Relaxed surfaces of SnGe3O8 (Immm)

Miller indices refer to the conventional cell with roughly a = 6.0 Å, b = 6.4 Å, c = 6.5 Å. A slab's termination, or an adsorbate's site, needn't be the most stable one. Unless it was free, the lattice is the bulk crystal's, which may come from another functional.

A (011) slab (6 Ge, 16 O and 2 Sn atoms), relaxed in RPBE with the first 14 atoms held:
24
Lattice="5.5206 0 0 -2.2541 5.0395 0 0 0 23.0109" pbc="T T F"
O 4.07 0.94 5.766
O 0.169 3.469 5.837
Ge 2.8 0 6.78
Ge -1.111 2.484 6.78
O 2.648 1.862 7.464
O -1.214 4.365 7.628
O -0.127 1.753 8.2
O 1.615 4.44 8.2
Ge 5.46 0.04 9.073
Sn 1.572 2.559 9.073
O 1.459 0.727 9.989
O 3.199 3.411 9.989
O 4.224 0.84 10.522
O 0.327 3.367 10.534
Ge 2.664 0.037 11.388
Ge 4.321 2.592 11.388
O 2.695 1.832 12.215
O -1.172 4.338 12.218
O -0.138 1.962 12.847
O 1.419 4.364 12.847
Ge 1.603 2.54 13.609
Sn 5.454 0.043 13.748
O 1.31 1.122 14.729
O 2.777 3.386 14.729

A (011) slab (6 Ge, 16 O and 2 Sn atoms), relaxed in RPBE with the first 14 atoms held:
24
Lattice="5.5206 0 0 -2.2541 5.0395 0 0 0 23.0109" pbc="T T F"
O 1.305 1.126 5.782
O 2.771 3.389 5.782
Sn 5.449 0.046 6.763
Ge 1.595 2.544 6.901
O -0.146 1.965 7.663
O 1.413 4.37 7.663
O 2.687 1.836 8.296
O -1.176 4.341 8.294
Ge 2.66 0.046 9.122
Ge 4.311 2.592 9.122
O 4.224 0.84 9.989
O 0.327 3.367 9.977
O 1.459 0.727 10.522
O 3.199 3.411 10.522
Sn 1.572 2.559 11.431
Ge 5.495 0.017 11.464
O -0.109 1.738 12.324
O 1.635 4.429 12.324
O -1.191 4.351 12.888
O 2.665 1.851 13.04
Ge -1.098 2.47 13.738
Ge 0.564 5.033 13.738
O 0.177 3.464 14.683
O 4.08 0.934 14.758

A (011) slab with H added as an adsorbate (6 Ge, 1 H, 16 O and 2 Sn atoms), relaxed in RPBE with the first 14 atoms held:
25
Lattice="5.5206 0 0 -2.2541 5.0395 0 0 0 23.0109" pbc="T T F"
O 1.305 1.126 5.782
O 2.771 3.389 5.782
Sn 5.449 0.046 6.763
Ge 1.595 2.544 6.901
O -0.146 1.965 7.663
O 1.413 4.37 7.663
O 2.687 1.836 8.296
O -1.176 4.341 8.294
Ge 2.66 0.046 9.122
Ge 4.311 2.592 9.122
O 4.224 0.84 9.989
O 0.327 3.367 9.977
O 1.459 0.727 10.522
O 3.199 3.411 10.522
Ge 5.437 0.054 11.389
Sn 1.571 2.56 11.431
O -0.108 1.743 12.359
O 1.63 4.427 12.359
O -1.217 4.366 12.849
O 2.674 1.846 13.142
Ge -1.125 2.588 13.688
Ge 0.443 5.009 13.689
O 4.202 0.857 14.808
O 0.099 3.512 14.755
H 3.966 1.013 15.741

A (011) slab with H added as an adsorbate (6 Ge, 1 H, 16 O and 2 Sn atoms, net moment 0.2 μB), relaxed in RPBE with the first 14 atoms held:
25
Lattice="5.5206 0 0 -2.2541 5.0395 0 0 0 23.0109" pbc="T T F"
O 1.305 1.126 5.782
O 2.771 3.389 5.782
Sn 5.449 0.046 6.763
Ge 1.595 2.544 6.901
O -0.146 1.965 7.663
O 1.413 4.37 7.663
O 2.687 1.836 8.296
O -1.176 4.341 8.294
Ge 2.66 0.046 9.122
Ge 4.311 2.592 9.122
O 4.224 0.84 9.989
O 0.327 3.367 9.977
O 1.459 0.727 10.522
O 3.199 3.411 10.522
Ge 5.437 0.061 11.389
Sn 1.57 2.555 11.431
O -0.126 1.761 12.347
O 1.64 4.42 12.351
O -1.225 4.408 12.873
O 2.647 1.816 13.136
Ge -1.125 2.609 13.712
Ge 0.466 5.024 13.671
O 0.15 3.546 14.734
O 4.009 0.888 14.874
H 4.697 0.36 15.322

A (011) slab with H added as an adsorbate (6 Ge, 1 H, 16 O and 2 Sn atoms, net moment 0.1 μB), relaxed in RPBE with the first 14 atoms held:
25
Lattice="5.5206 0 0 -2.2541 5.0395 0 0 0 23.0109" pbc="T T F"
O 4.07 0.94 5.766
O 0.169 3.469 5.837
Ge 2.8 0 6.78
Ge -1.111 2.484 6.78
O 2.648 1.862 7.464
O -1.214 4.365 7.628
O -0.127 1.753 8.2
O 1.615 4.44 8.2
Ge 5.46 0.04 9.073
Sn 1.572 2.559 9.073
O 1.459 0.727 9.989
O 3.199 3.411 9.989
O 4.224 0.84 10.522
O 0.327 3.367 10.534
Ge 2.644 0.042 11.351
Ge 4.313 2.605 11.359
O 2.721 1.818 12.242
O -1.176 4.326 12.254
O 1.396 4.364 12.827
O -0.074 1.965 12.941
Ge 1.593 2.599 13.513
Sn 5.408 0.01 13.798
O 2.707 3.307 14.767
O 1.359 1.166 14.856
H 2.159 0.955 15.374

A (011) slab with H added as an adsorbate (6 Ge, 1 H, 16 O and 2 Sn atoms, net moment 0.2 μB), relaxed in RPBE with the first 14 atoms held:
25
Lattice="5.5206 0 0 -2.2541 5.0395 0 0 0 23.0109" pbc="T T F"
O 4.07 0.94 5.766
O 0.169 3.469 5.837
Ge 2.8 0 6.78
Ge -1.111 2.484 6.78
O 2.648 1.862 7.464
O -1.214 4.365 7.628
O -0.127 1.753 8.2
O 1.615 4.44 8.2
Ge 5.46 0.04 9.073
Sn 1.572 2.559 9.073
O 1.459 0.727 9.989
O 3.199 3.411 9.989
O 4.224 0.84 10.522
O 0.327 3.367 10.534
Ge 2.644 0.034 11.366
Ge 4.32 2.605 11.362
O 2.73 1.802 12.226
O -1.16 4.348 12.28
O -0.088 1.948 12.767
O 1.449 4.309 12.955
Ge 1.574 2.531 13.484
Sn 5.452 0.132 13.863
O 3.087 3.154 14.68
O 1.323 1.331 14.819
H 2.792 2.992 15.596
